Relaxed point defects in GeSi3 (P-4m2)

Each is one defect in a periodic cell, named by the atoms that it adds and removes. Nearby atoms may have rearranged, and its site needn't be the most stable one. Unless it was free, the lattice is the bulk crystal's, which may come from another functional.

One interstitial Zn atom (Ge12Si36Zn, charge +2), loosely relaxed in r2SCAN:
49
Lattice="-3.8848 -7.7696 -5.4928 3.8848 -7.7696 5.4928 -7.7696 3.8848 5.4928" pbc="T T T"
Si -5.897 -5.856 -2.694
Si -1.947 -5.764 -2.626
Si -5.748 -3.856 -1.464
Si -1.961 -11.627 -1.423
Si -5.827 -7.795 -1.379
Si -1.941 -7.761 -1.378
Si -1.937 -3.788 -1.375
Ge -0.024 -11.621 -0.021
Ge -3.886 -7.771 0.013
Ge -7.632 -3.971 -0.023
Ge -3.878 -3.895 0.025
Zn -9.704 -2.828 0.618
Si -0.113 -13.526 1.432
Si -3.881 -9.72 1.384
Si -0.006 -9.69 1.378
Si -7.746 -5.872 1.428
Si -3.877 -5.843 1.408
Si -0.012 -5.821 1.39
Si -0.002 -1.959 1.418
Si -3.863 -1.946 1.396
Si -7.648 -1.891 1.454
Si -5.825 -9.722 2.717
Si -1.94 -9.688 2.716
Si -9.704 -5.787 2.741
Si -1.939 -5.824 2.746
Si -5.805 -5.857 2.765
Si -5.744 -1.989 2.819
Si -1.939 -1.948 2.76
Si -5.817 -11.723 3.963
Si 1.862 -7.722 4.013
Si -5.83 -7.811 4.095
Si -1.94 -7.768 4.071
Si -5.808 -3.934 4.114
Si -1.94 -3.892 4.084
Si -5.813 -0.037 4.119
Ge -3.873 -7.765 5.481
Ge -0.017 -7.779 5.495
Ge 3.753 -7.833 5.452
Ge -7.755 -3.868 5.489
Ge -3.866 -3.899 5.499
Ge -0.004 -3.881 5.484
Ge -7.761 0.001 5.5
Ge -3.874 -0.026 5.516
Si -3.888 -5.834 6.885
Si -0.004 -5.831 6.867
Si -3.894 -1.966 6.892
Si -1.943 -5.928 8.207
Si -5.836 -5.793 8.209
Si -5.839 -1.893 8.211

One interstitial Zn atom (Ge24Si72Zn, charge +1, atomic moments summing to 0.4 μB), relaxed in r2SCAN:
97
Lattice="7.7696 0 -10.9855 3.8848 11.6544 -5.4928 7.7696 3.8848 10.9855" pbc="T T T"
Zn 11.64 11.661 -13.726
Si 9.711 7.756 -12.378
Si 9.622 11.658 -12.329
Si 13.668 11.655 -12.333
Ge 11.652 7.765 -10.983
Ge 11.646 11.651 -10.925
Si 7.765 2.034 -9.637
Si 7.769 5.849 -9.579
Si 11.651 5.828 -9.578
Si 7.762 9.698 -9.56
Si 11.648 9.691 -9.556
Si 15.536 13.62 -9.565
Si 9.731 1.965 -8.243
Si 9.708 5.826 -8.244
Si 9.703 9.706 -8.227
Si 13.596 9.703 -8.229
Si 5.825 3.903 -6.884
Si 9.705 3.899 -6.887
Si 5.838 7.763 -6.911
Si 9.707 7.767 -6.892
Si 13.593 7.765 -6.888
Si 5.849 11.658 -6.915
Si 9.709 11.657 -6.894
Si 13.587 11.655 -6.896
Ge 7.767 3.891 -5.491
Ge 11.649 3.888 -5.493
Ge 7.766 7.764 -5.496
Ge 11.648 7.769 -5.495
Ge 7.77 11.653 -5.493
Ge 11.648 11.656 -5.496
Ge 15.531 11.652 -5.498
Si 3.878 1.964 -4.065
Si 7.766 1.971 -4.068
Si 3.886 5.814 -4.083
Si 7.764 5.834 -4.084
Si 11.645 5.834 -4.088
Si 3.883 9.637 -4.144
Si 7.778 9.712 -4.096
Si 11.646 9.719 -4.096
Si 15.534 9.717 -4.092
Si 11.648 13.6 -4.09
Si 15.523 13.6 -4.095
Si 13.588 5.83 -2.755
Si 13.587 9.721 -2.76
Si 5.821 1.942 -2.737
Si 9.71 1.944 -2.738
Si 5.825 5.82 -2.746
Si 9.706 5.825 -2.748
Si 5.848 9.682 -2.746
Si 9.71 9.709 -2.749
Si 9.71 13.594 -2.743
Si 13.588 13.594 -2.747
Si 17.456 13.567 -2.746
Si 1.956 3.897 -1.42
Si 5.825 3.888 -1.396
Si 9.703 3.891 -1.398
Si 13.571 3.893 -1.414
Si 5.825 7.756 -1.39
Si 9.703 7.77 -1.406
Si 13.568 7.783 -1.426
Si 9.729 11.653 -1.406
Si 13.594 11.656 -1.403
Ge 15.531 7.85 -0.073
Ge 3.881 3.889 -0.003
Ge 7.765 3.885 0.004
Ge 11.644 3.885 0
Ge 7.769 7.762 0.001
Ge 11.644 7.772 -0.007
Ge 11.661 11.653 0.002
Ge 15.532 11.661 -0.005
Ge 7.84 11.649 0.059
Si 3.894 1.948 1.395
Si 7.764 5.827 1.41
Si 11.638 5.834 1.396
Si 7.768 9.691 1.423
Si 11.65 9.712 1.403
Si 11.649 13.6 1.404
Si 5.822 5.825 2.747
Si 9.705 5.825 2.748
Si 13.569 5.853 2.747
Si 9.713 9.693 2.746
Si 13.597 9.706 2.732
Si 9.712 13.599 2.747
Si 13.586 13.586 2.745
Si 5.816 3.886 4.091
Si 9.681 3.886 4.085
Si 9.708 7.764 4.097
Si 9.687 11.649 4.071
Ge 11.648 11.578 5.431
Ge 7.751 3.885 5.496
Ge 7.766 7.768 5.494
Ge 11.647 7.759 5.49
Ge 11.568 3.884 5.555
Si 7.762 5.831 6.899
Si 9.701 5.834 8.237
Si 9.711 9.714 8.224
Ge 7.771 3.888 10.929

One interstitial S atom (Ge12SSi36), loosely relaxed in r2SCAN:
49
Lattice="-3.8848 -7.7696 -5.4928 3.8848 -7.7696 5.4928 -7.7696 3.8848 5.4928" pbc="T T T"
S -2.376 -8.188 -2.831
Si -5.813 -5.813 -2.76
Si -1.968 -5.585 -2.758
Si -5.724 -7.804 -1.497
Si -2.026 -3.714 -1.472
Si -5.858 -3.884 -1.39
Si -1.953 -11.697 -1.345
Si -1.951 -7.192 -1.034
Ge -3.91 -11.627 0.022
Ge -7.816 -3.918 0.019
Ge -3.91 -3.853 0.004
Ge -0.022 -0.047 -0.018
Ge -3.949 -7.682 0.135
Ge 0.045 -7.733 0.068
Si -0.068 -2.147 1.206
Si -7.701 -5.969 1.269
Si 0.001 -13.609 1.373
Si -3.884 -9.691 1.425
Si -0.028 -9.711 1.388
Si -0.003 -5.792 1.422
Si -7.793 -1.946 1.405
Si -3.869 -1.923 1.387
Si -3.941 -5.742 1.484
Si -9.719 -6.359 2.38
Si -5.841 -9.713 2.744
Si -1.888 -1.991 2.687
Si -5.826 -1.938 2.704
Si -1.949 -9.708 2.765
Si -5.885 -5.803 2.781
Si -1.949 -5.809 2.765
Si -5.823 -0.02 4.032
Si -5.851 -11.66 4.075
Si -5.835 -7.767 4.076
Si -1.944 -7.759 4.089
Si 1.933 -7.717 4.053
Si -5.862 -3.853 4.079
Si -1.947 -3.875 4.086
Ge -7.846 -0.125 5.314
Ge -3.801 -0.096 5.351
Ge -7.761 -7.768 5.491
Ge -3.895 -7.784 5.486
Ge 0.007 -7.745 5.483
Ge -3.903 -3.9 5.471
Si -3.896 -5.832 6.871
Si -0.002 -5.815 6.895
Si -3.878 -1.955 6.858
Si -1.954 -5.826 8.223
Si -5.845 -5.71 8.197
Si -5.811 -1.903 8.236

One interstitial F atom (FGe12Si36, charge +1), loosely relaxed in r2SCAN:
49
Lattice="-3.8848 -7.7696 -5.4928 3.8848 -7.7696 5.4928 -7.7696 3.8848 5.4928" pbc="T T T"
Si -5.865 -5.807 -2.687
Si -1.903 -5.815 -2.678
Si -1.945 -11.68 -1.396
Si -5.814 -7.785 -1.393
Si -1.953 -7.794 -1.392
Si -5.848 -3.862 -1.362
Si -1.937 -3.873 -1.367
Ge -0.01 -11.482 -0.011
Ge -3.886 -7.79 0.021
Ge -7.797 -3.915 0.028
Ge -3.887 -3.904 0.023
F 0.041 -14.297 0.35
Si -3.9 -9.734 1.416
Si -0.042 -9.616 1.387
Si -7.761 -5.869 1.395
Si -3.88 -5.849 1.408
Si 0.006 -5.824 1.413
Si -7.789 -1.957 1.397
Si -3.891 -1.966 1.403
Si 0.007 -2.015 1.48
Si 0.007 -13.179 1.646
Si -5.859 -9.764 2.75
Si -5.826 -5.876 2.746
Si -5.839 -1.993 2.736
Si -1.96 -9.712 2.758
Si -9.679 -5.852 2.761
Si -1.939 -5.834 2.753
Si -1.966 -1.954 2.764
Si -5.746 -11.795 3.968
Si 1.875 -7.885 3.971
Si -5.836 -7.814 4.091
Si -1.937 -7.78 4.087
Si -5.832 -3.928 4.076
Si -1.949 -3.9 4.095
Si -5.812 -0.052 4.064
Ge -7.769 3.291 5.116
Ge -3.886 -7.805 5.474
Ge 0.023 -7.826 5.47
Ge -3.896 -3.919 5.486
Ge -0.004 -3.892 5.492
Ge -7.768 -3.824 5.478
Ge -7.741 -0.015 5.492
Ge -3.885 -0.031 5.485
Si 0.053 -5.869 6.824
Si -3.883 -5.875 6.855
Si -3.889 -1.978 6.875
Si -1.888 -5.945 8.135
Si -5.858 -5.914 8.152
Si -5.807 -1.97 8.242

One interstitial F atom (FGe12Si36, atomic moments summing to 0.3 μB), loosely relaxed in r2SCAN:
49
Lattice="-3.8848 -7.7696 -5.4928 3.8848 -7.7696 5.4928 -7.7696 3.8848 5.4928" pbc="T T T"
Si -5.869 -5.828 -2.691
Si -1.902 -5.801 -2.675
Si -1.946 -11.674 -1.408
Si -5.825 -7.789 -1.393
Si -1.941 -7.779 -1.408
Si -5.843 -3.873 -1.374
Si -1.931 -3.862 -1.358
Ge -0.013 -11.511 -0.007
Ge -3.876 -7.787 0.002
Ge -7.797 -3.909 0.018
Ge -3.885 -3.905 0.028
Ge 0.021 -3.891 0.03
F 0.063 -14.33 0.342
Si -3.889 -9.723 1.401
Si -0.03 -9.637 1.375
Si -7.771 -5.863 1.395
Si -3.889 -5.854 1.411
Si -0.012 -5.837 1.422
Si -7.792 -1.957 1.404
Si -3.888 -1.963 1.408
Si -0.001 -1.992 1.485
Si -0.001 -13.214 1.648
Si -5.836 -9.74 2.737
Si -1.949 -9.716 2.749
Si -5.833 -5.871 2.748
Si -5.837 -1.974 2.745
Si 1.942 -5.857 2.757
Si -9.687 -5.848 2.761
Si -1.949 -5.845 2.759
Si -1.96 -1.963 2.771
Si -5.738 -11.758 3.944
Si 1.885 -7.87 3.971
Si -5.833 -7.804 4.092
Si -1.938 -7.787 4.089
Si -5.831 -3.916 4.078
Si -1.959 -3.904 4.094
Si -5.826 -0.028 4.075
Ge -7.751 3.233 5.061
Ge -3.884 -7.804 5.483
Ge 0.034 -7.825 5.466
Ge -3.896 -3.921 5.498
Ge -0.003 -3.893 5.485
Ge -7.767 -3.836 5.483
Ge -3.89 -0.034 5.495
Si 0.044 -5.871 6.827
Si -3.888 -5.871 6.87
Si -3.898 -1.978 6.892
Si -1.891 -5.925 8.144
Si -5.856 -5.906 8.16

One interstitial F atom (FGe24Si72, charge -1), relaxed in r2SCAN:
97
Lattice="7.7696 0 -10.9855 3.8848 11.6544 -5.4928 7.7696 3.8848 10.9855" pbc="T T T"
F 11.653 11.659 -13.734
Si 9.699 7.758 -12.39
Si 9.751 11.655 -12.41
Si 13.561 11.653 -12.408
Ge 7.773 3.861 -10.974
Ge 7.768 7.765 -10.982
Ge 11.651 7.777 -10.994
Ge 7.797 11.652 -11.003
Ge 11.656 11.655 -10.939
Si 7.77 1.911 -9.563
Si 7.765 5.822 -9.59
Si 11.649 5.838 -9.585
Si 7.766 9.72 -9.591
Si 11.652 9.712 -9.562
Si 15.541 13.587 -9.589
Si 9.738 1.966 -8.239
Si 5.83 5.831 -8.243
Si 9.707 5.831 -8.245
Si 5.834 9.706 -8.247
Si 9.703 9.708 -8.238
Si 13.601 9.702 -8.24
Si 13.605 13.598 -8.235
Si 5.815 3.898 -6.895
Si 9.721 3.899 -6.894
Si 5.817 7.772 -6.897
Si 9.703 7.771 -6.899
Si 13.597 7.768 -6.892
Si 5.829 11.656 -6.916
Si 9.705 11.655 -6.892
Si 13.595 11.65 -6.897
Ge 3.882 3.885 -5.49
Ge 7.768 3.876 -5.5
Ge 11.655 3.885 -5.487
Ge 3.884 7.791 -5.485
Ge 7.766 7.763 -5.5
Ge 11.648 7.773 -5.499
Ge 7.761 11.656 -5.49
Ge 11.652 11.656 -5.497
Ge 15.539 11.651 -5.504
Si 3.885 1.94 -4.101
Si 7.77 1.95 -4.065
Si 3.882 5.837 -4.098
Si 7.769 5.824 -4.091
Si 11.656 5.837 -4.091
Si 3.886 9.747 -4.076
Si 7.781 9.706 -4.091
Si 11.661 9.719 -4.09
Si 15.544 9.716 -4.091
Si 11.655 13.601 -4.086
Si 15.529 13.591 -4.091
Si 1.953 1.944 -2.755
Si 1.948 5.818 -2.75
Si 5.824 5.818 -2.753
Si 13.595 5.833 -2.753
Si 5.852 9.682 -2.75
Si 9.719 9.712 -2.751
Si 13.601 9.708 -2.75
Si 17.458 13.568 -2.75
Si 5.819 1.941 -2.744
Si 9.713 5.825 -2.749
Si 9.716 13.594 -2.749
Si 13.594 13.596 -2.748
Si 1.934 3.885 -1.404
Si 5.823 3.885 -1.405
Si 9.719 3.887 -1.395
Si 13.593 3.885 -1.424
Si 5.836 7.756 -1.403
Si 9.712 7.773 -1.405
Si 13.608 7.774 -1.399
Si 9.703 11.656 -1.397
Si 13.598 11.655 -1.403
Ge 3.883 3.892 -0.008
Ge 7.768 3.885 -0.003
Ge 11.663 3.888 0.004
Ge 7.771 7.766 0.002
Ge 11.655 7.773 -0.01
Ge 7.743 11.65 -0.02
Ge 11.652 11.654 -0.008
Si 3.895 1.96 1.403
Si 7.767 5.83 1.408
Si 11.643 5.843 1.406
Si 7.772 9.72 1.399
Si 11.654 9.716 1.403
Si 11.655 13.599 1.403
Si 5.822 5.823 2.744
Si 9.706 5.819 2.748
Si 13.572 5.852 2.745
Si 9.709 9.707 2.742
Si 9.706 13.589 2.737
Si 5.824 3.885 4.093
Si 9.72 3.883 4.101
Si 9.711 7.769 4.091
Si 9.72 11.65 4.089
Ge 7.77 3.884 5.488
Ge 7.769 7.767 5.492
Si 7.773 5.83 6.897
Ge 7.769 3.887 10.936

One interstitial B atom (BGe12Si36, charge -1), loosely relaxed in r2SCAN:
49
Lattice="-3.8848 -7.7696 -5.4928 3.8848 -7.7696 5.4928 -7.7696 3.8848 5.4928" pbc="T T T"
B -3.147 -8.266 -3.431
Si -1.957 -5.65 -2.764
Si -5.818 -5.847 -2.739
Si -2.219 -7.7 -1.7
Si -1.999 -11.622 -1.421
Si -5.814 -7.821 -1.43
Si -5.805 -3.901 -1.4
Si -1.932 -3.798 -1.367
Ge -0.196 -7.716 -0.092
Ge -0.042 -11.54 -0.013
Ge -3.9 -7.783 0.003
Ge -7.74 -3.878 0.013
Ge -3.876 -3.902 0.026
Ge -11.445 -3.774 0.1
Si -7.686 -5.865 1.349
Si -0.002 -13.454 1.406
Si -3.88 -9.697 1.411
Si -0.011 -9.611 1.375
Si -3.873 -5.846 1.417
Si 0 -5.816 1.403
Si -3.955 -1.972 1.425
Si -7.798 -1.914 1.403
Si -0.196 -2.137 1.613
Si -5.819 -9.682 2.739
Si -9.594 -5.864 2.667
Si -1.93 -9.723 2.752
Si 1.925 -9.66 2.798
Si -5.8 -5.807 2.763
Si -1.935 -5.835 2.767
Si 1.943 -5.827 2.811
Si -5.878 -1.933 2.775
Si -2.115 -2.073 2.878
Si -5.754 -11.622 4.046
Si -1.919 -7.783 4.094
Si -5.845 -7.745 4.09
Si -5.911 -3.876 4.127
Si -5.817 0.025 4.093
Si 2.039 -7.768 4.192
Si -2.047 -3.969 4.195
Ge -3.883 -7.758 5.493
Ge 0.029 -7.785 5.526
Ge -0.038 -3.877 5.517
Ge -7.745 0.023 5.508
Ge -3.861 -0.028 5.468
Ge -3.986 -3.914 5.577
Si -3.917 -5.851 6.948
Si 0.007 -5.83 6.902
Si -3.904 -1.939 6.923
Si -1.934 -5.815 8.242

One interstitial B atom (BGe12Si36, atomic moments summing to 0.4 μB), loosely relaxed in r2SCAN:
49
Lattice="-3.8848 -7.7696 -5.4928 3.8848 -7.7696 5.4928 -7.7696 3.8848 5.4928" pbc="T T T"
B -3.171 -7.993 -3.281
Si -5.84 -5.849 -2.72
Si -2.072 -7.679 -1.479
Si -1.959 -11.636 -1.386
Si -5.833 -7.793 -1.396
Si -5.821 -3.895 -1.399
Si -1.928 -3.785 -1.365
Ge -0.009 -11.702 0.036
Ge -3.922 -7.781 0.039
Ge -0.078 -7.771 -0.034
Ge -7.767 -3.876 0.009
Ge -3.885 -3.896 0.019
Si -3.895 -9.717 1.42
Si -0.026 -9.715 1.38
Si -7.749 -5.837 1.377
Si -3.903 -5.833 1.423
Si -0.028 -5.823 1.392
Si -3.928 -1.961 1.411
Si -7.766 -1.917 1.394
Si 0.036 -13.704 1.519
Si -0.111 -1.941 1.496
Si -5.839 -9.699 2.748
Si 1.928 -9.674 2.747
Si -9.664 -5.802 2.722
Si -1.946 -9.725 2.757
Si -5.839 -5.821 2.767
Si -1.956 -5.828 2.758
Si 1.924 -5.798 2.76
Si -2.04 -1.988 2.811
Si -5.85 -1.936 2.763
Si -9.655 -1.807 2.775
Si -5.791 -11.657 4.049
Si -5.851 -7.769 4.095
Si -1.942 -7.776 4.083
Si 1.912 -7.746 4.086
Si -5.871 -3.88 4.101
Si -1.99 -3.914 4.124
Si -5.811 0.015 4.084
Ge -7.73 -11.648 5.435
Ge -3.892 -7.76 5.482
Ge -0.01 -7.781 5.511
Ge -3.936 -3.894 5.524
Ge -0.023 -3.878 5.503
Ge -7.732 0.022 5.504
Ge -3.884 -0.016 5.497
Si -3.898 -5.835 6.905
Si 0.01 -5.832 6.884
Si -3.904 -1.946 6.909
Si -1.931 -5.832 8.221

One interstitial B atom (BGe24Si72, charge +1), relaxed in r2SCAN:
97
Lattice="7.7696 0 -10.9855 3.8848 11.6544 -5.4928 7.7696 3.8848 10.9855" pbc="T T T"
B 11.674 11.655 -13.727
Si 9.708 7.744 -12.376
Si 9.751 11.649 -12.404
Si 13.55 11.651 -12.412
Ge 11.652 7.756 -10.979
Ge 7.77 11.65 -10.976
Ge 11.653 11.65 -10.911
Si 7.771 1.909 -9.562
Si 7.772 5.827 -9.575
Si 11.66 5.82 -9.572
Si 7.778 9.702 -9.576
Si 11.659 9.681 -9.55
Si 15.535 13.599 -9.581
Si 9.741 1.97 -8.243
Si 5.83 5.825 -8.242
Si 9.712 5.825 -8.243
Si 5.833 9.695 -8.248
Si 9.708 9.7 -8.23
Si 13.609 9.7 -8.227
Si 13.607 13.596 -8.227
Si 5.829 3.9 -6.88
Si 9.714 3.901 -6.881
Si 5.831 7.769 -6.893
Si 9.713 7.764 -6.889
Si 13.6 7.761 -6.884
Si 5.859 11.649 -6.918
Si 9.718 11.65 -6.893
Si 13.597 11.651 -6.89
Ge 3.885 3.884 -5.486
Ge 7.772 3.893 -5.484
Ge 11.663 3.881 -5.488
Ge 7.771 7.762 -5.495
Ge 11.655 7.765 -5.492
Ge 11.658 11.65 -5.491
Ge 15.541 11.644 -5.492
Ge 7.778 11.651 -5.494
Si 3.891 1.949 -4.079
Si 7.775 1.973 -4.061
Si 3.889 5.835 -4.08
Si 7.774 5.837 -4.078
Si 11.653 5.83 -4.088
Si 3.887 9.746 -4.065
Si 7.792 9.711 -4.097
Si 11.656 9.71 -4.087
Si 15.54 9.708 -4.084
Si 11.657 13.595 -4.088
Si 15.524 13.593 -4.094
Si 1.947 1.943 -2.751
Si 1.946 5.812 -2.75
Si 13.596 5.827 -2.753
Si 5.825 1.939 -2.737
Si 5.831 5.816 -2.745
Si 9.716 5.822 -2.742
Si 5.86 9.67 -2.745
Si 9.72 9.707 -2.744
Si 13.599 9.706 -2.744
Si 9.722 13.589 -2.739
Si 13.593 13.59 -2.74
Si 17.457 13.557 -2.744
Si 1.951 3.877 -1.402
Si 5.831 3.884 -1.393
Si 9.708 3.887 -1.394
Si 13.567 3.884 -1.422
Si 5.83 7.746 -1.382
Si 9.708 7.768 -1.399
Si 13.592 7.765 -1.402
Si 13.592 11.649 -1.397
Si 9.71 11.65 -1.4
Ge 3.887 3.883 0
Ge 7.77 3.882 0.006
Ge 11.649 3.88 0.002
Ge 7.774 7.762 0.009
Ge 11.652 7.773 -0.004
Ge 15.539 7.77 -0.012
Ge 7.772 11.646 0.005
Ge 11.652 11.649 0.006
Ge 15.53 11.648 0.004
Si 3.906 1.944 1.398
Si 7.774 5.824 1.413
Si 11.641 5.832 1.395
Si 7.772 9.709 1.411
Si 11.655 9.712 1.409
Si 11.657 13.597 1.405
Si 9.713 13.584 2.739
Si 5.834 5.821 2.752
Si 9.711 5.822 2.755
Si 13.572 5.851 2.75
Si 9.718 9.704 2.752
Si 5.833 3.881 4.096
Si 9.719 3.883 4.091
Si 9.714 7.767 4.1
Si 9.709 11.655 4.092
Ge 7.777 3.881 5.495
Ge 7.772 7.762 5.498
Ge 11.655 11.652 5.486
Si 7.773 5.824 6.901
Ge 7.773 3.878 10.918

One interstitial Ni atom (Ge12NiSi36, charge +2), loosely relaxed in r2SCAN:
49
Lattice="-3.8848 -7.7696 -5.4928 3.8848 -7.7696 5.4928 -7.7696 3.8848 5.4928" pbc="T T T"
Si -1.993 -9.778 -2.789
Si -5.863 -5.824 -2.776
Si -2.001 -5.76 -2.788
Si -1.955 -11.657 -1.366
Si -5.841 -7.771 -1.442
Si -1.921 -7.772 -1.352
Si -5.819 -3.888 -1.406
Si -1.956 -3.886 -1.363
Ge -7.804 -3.891 -0.113
Ge -3.906 -7.768 -0.048
Ge 0.015 -7.77 0.02
Ge -3.901 -3.889 0.01
Si -0.049 -13.578 1.378
Si -3.897 -9.713 1.385
Si -0.012 -9.727 1.421
Si -7.76 -5.889 1.429
Si -3.882 -5.84 1.401
Si -0.002 -5.821 1.423
Si -0.041 -1.955 1.376
Si -7.768 -1.895 1.435
Si -3.902 -1.935 1.397
Ni -8.844 -3.885 2.022
Si -5.847 -9.701 2.694
Si -1.964 -9.709 2.727
Si 1.93 -9.726 2.738
Si -5.815 -5.844 2.739
Si -1.948 -5.829 2.736
Si -1.965 -1.951 2.72
Si -5.824 -1.937 2.744
Si -5.877 -11.658 4.033
Si -5.852 -7.79 4.069
Si -1.949 -7.776 4.075
Si 1.932 -7.771 4.089
Si -5.844 -3.891 4.081
Si -1.963 -3.884 4.08
Si -5.856 0.013 4.07
Ge -3.907 -7.783 5.429
Ge -3.904 0.004 5.421
Ge -0.014 -7.771 5.47
Ge -7.773 -7.749 5.474
Ge -3.905 -3.889 5.466
Ge -0.029 -3.883 5.478
Ge -7.774 -0.021 5.48
Si -3.92 -5.849 6.878
Si -0.029 -5.828 6.879
Si -3.909 -1.93 6.876
Si -1.976 -5.84 8.189
Si -5.829 -1.93 8.23
Ge -3.896 -3.881 10.967

One interstitial Ni atom (Ge24NiSi72), relaxed in r2SCAN:
97
Lattice="7.7696 0 -10.9855 3.8848 11.6544 -5.4928 7.7696 3.8848 10.9855" pbc="T T T"
Si 9.723 9.726 -13.739
Ni 11.676 11.66 -13.717
Si 9.726 7.784 -12.393
Si 9.697 11.661 -12.369
Si 13.62 11.65 -12.359
Ge 7.779 7.773 -11
Ge 11.656 7.754 -10.984
Ge 11.657 11.651 -10.958
Si 7.763 1.964 -9.61
Si 7.771 5.836 -9.588
Si 11.651 5.822 -9.576
Si 7.771 9.711 -9.582
Si 11.654 9.697 -9.583
Si 15.535 13.611 -9.581
Si 9.697 1.924 -8.24
Si 9.707 5.82 -8.238
Si 9.713 9.703 -8.241
Si 13.594 9.71 -8.238
Si 13.593 13.593 -8.24
Si 5.837 3.882 -6.9
Si 9.695 3.875 -6.897
Si 5.834 7.77 -6.905
Si 9.705 7.767 -6.891
Si 13.595 7.771 -6.893
Si 5.84 11.659 -6.896
Si 9.719 11.652 -6.901
Si 13.597 11.656 -6.891
Ge 3.891 3.888 -5.503
Ge 7.766 3.899 -5.488
Ge 11.646 3.883 -5.507
Ge 7.765 7.776 -5.489
Ge 11.65 7.771 -5.497
Ge 7.781 11.654 -5.503
Ge 11.654 11.656 -5.494
Ge 15.54 11.66 -5.49
Si 3.888 1.957 -4.089
Si 7.769 1.961 -4.092
Si 3.885 5.83 -4.09
Si 7.765 5.84 -4.082
Si 11.649 5.829 -4.098
Si 3.886 9.7 -4.115
Si 7.762 9.727 -4.089
Si 11.65 9.717 -4.092
Si 15.538 9.717 -4.09
Si 11.65 13.602 -4.089
Si 15.542 13.612 -4.091
Si 1.944 1.941 -2.751
Si 13.592 5.821 -2.757
Si 9.707 9.71 -2.75
Si 13.594 9.71 -2.751
Si 13.597 13.596 -2.75
Si 5.83 1.942 -2.748
Si 5.823 5.825 -2.743
Si 9.712 5.826 -2.748
Si 5.819 9.719 -2.748
Si 17.482 9.72 -2.75
Si 1.945 3.89 -1.409
Si 5.82 3.884 -1.398
Si 9.702 3.885 -1.405
Si 13.583 3.886 -1.406
Si 5.816 7.776 -1.406
Si 9.71 7.771 -1.403
Si 13.588 7.767 -1.411
Si 9.714 11.654 -1.405
Si 13.599 11.656 -1.405
Ge 3.878 3.878 0.003
Ge 7.764 3.886 -0.001
Ge 11.643 3.887 -0.009
Ge 7.762 7.771 -0.009
Ge 11.652 7.767 -0.002
Ge 15.537 7.788 -0.023
Ge 7.791 11.656 0.017
Ge 11.656 11.654 -0.005
Si 3.872 1.934 1.404
Si 7.768 5.834 1.401
Si 11.655 5.824 1.401
Si 7.768 9.708 1.407
Si 11.654 9.715 1.4
Si 11.653 13.601 1.401
Si 5.819 1.939 2.743
Si 5.828 5.826 2.746
Si 9.712 5.828 2.741
Si 13.6 5.82 2.739
Si 9.712 9.709 2.744
Si 13.598 9.707 2.739
Si 9.71 13.599 2.74
Si 13.596 13.6 2.743
Si 5.826 3.884 4.089
Si 9.711 3.888 4.085
Si 9.713 7.771 4.091
Si 9.704 11.658 4.085
Ge 7.769 3.885 5.488
Ge 11.639 3.887 5.505
Ge 7.77 7.77 5.49
Ge 11.657 11.636 5.468
Si 7.77 5.831 6.894
Ge 7.767 3.885 10.956

One interstitial Ni atom (Ge24NiSi72, charge +1, atomic moments summing to 0.6 μB), relaxed in r2SCAN:
97
Lattice="7.7696 0 -10.9855 3.8848 11.6544 -5.4928 7.7696 3.8848 10.9855" pbc="T T T"
Si 9.709 7.765 -12.394
Si 9.697 11.655 -12.407
Si 13.606 11.636 -12.315
Ge 7.773 7.769 -10.986
Ge 11.653 7.774 -11.002
Ge 11.614 11.675 -10.994
Si 7.742 1.955 -9.588
Si 7.764 5.828 -9.58
Si 11.652 5.831 -9.577
Si 7.769 9.717 -9.586
Si 11.664 9.716 -9.599
Si 15.547 13.606 -9.561
Si 9.713 9.701 -8.253
Si 9.668 1.984 -8.245
Si 9.704 5.826 -8.241
Si 13.593 9.712 -8.243
Si 13.593 13.593 -8.236
Si 5.823 3.886 -6.899
Si 9.733 3.886 -6.872
Si 5.811 7.772 -6.903
Si 9.717 7.767 -6.891
Si 13.59 7.772 -6.899
Si 9.764 11.634 -6.899
Si 5.804 11.655 -6.932
Si 13.595 11.651 -6.893
Ge 7.776 11.671 -5.591
Ge 3.887 3.882 -5.486
Ge 7.76 3.888 -5.497
Ge 11.671 3.883 -5.482
Ge 7.747 7.776 -5.509
Ge 11.653 7.769 -5.489
Ge 3.888 11.655 -5.485
Ge 11.669 11.654 -5.472
Ge 15.535 11.651 -5.498
Si 3.884 1.94 -4.087
Si 7.768 1.951 -4.082
Si 3.882 5.827 -4.085
Si 7.773 5.83 -4.088
Si 11.657 5.83 -4.084
Si 3.853 9.699 -4.095
Si 7.797 9.688 -4.075
Si 11.668 9.709 -4.081
Si 15.533 9.714 -4.095
Si 11.669 13.602 -4.08
Si 15.527 13.596 -4.096
Ni 6.722 11.658 -3.448
Si 17.473 9.708 -2.755
Si 17.458 13.591 -2.754
Si 5.817 1.936 -2.736
Si 5.824 5.817 -2.749
Si 9.712 5.826 -2.748
Si 13.596 5.824 -2.743
Si 5.766 9.672 -2.73
Si 9.727 9.705 -2.739
Si 13.603 9.707 -2.739
Si 13.602 13.595 -2.74
Si 1.922 3.879 -1.411
Si 5.826 3.873 -1.388
Si 9.704 3.884 -1.401
Si 13.599 3.884 -1.395
Si 5.855 7.742 -1.383
Si 9.717 7.763 -1.397
Si 13.591 7.767 -1.4
Si 9.705 11.653 -1.401
Si 13.596 11.653 -1.395
Ge 3.853 3.905 -0.019
Ge 7.768 3.887 0.007
Ge 11.65 3.884 -0.005
Ge 7.785 7.773 0.011
Ge 11.653 7.771 -0.004
Ge 15.526 7.777 -0.007
Ge 7.786 11.654 0.04
Ge 11.648 11.653 -0.005
Si 3.93 1.967 1.396
Si 7.771 5.829 1.412
Si 11.641 5.833 1.395
Si 7.782 9.705 1.425
Si 11.65 9.714 1.401
Si 11.645 13.6 1.395
Si 5.825 5.827 2.743
Si 9.71 5.825 2.75
Si 13.573 5.831 2.739
Si 13.589 9.711 2.742
Si 13.586 13.588 2.727
Si 5.849 1.949 2.753
Si 9.719 9.703 2.757
Si 9.718 13.592 2.757
Si 5.834 3.89 4.095
Si 9.713 3.886 4.094
Si 9.715 7.766 4.1
Si 9.708 11.649 4.096
Ge 7.771 3.886 5.488
Ge 11.653 3.886 5.49
Ge 7.761 7.77 5.485
Ge 11.645 11.645 5.488
Si 7.757 5.832 6.886
Si 9.695 5.833 8.217
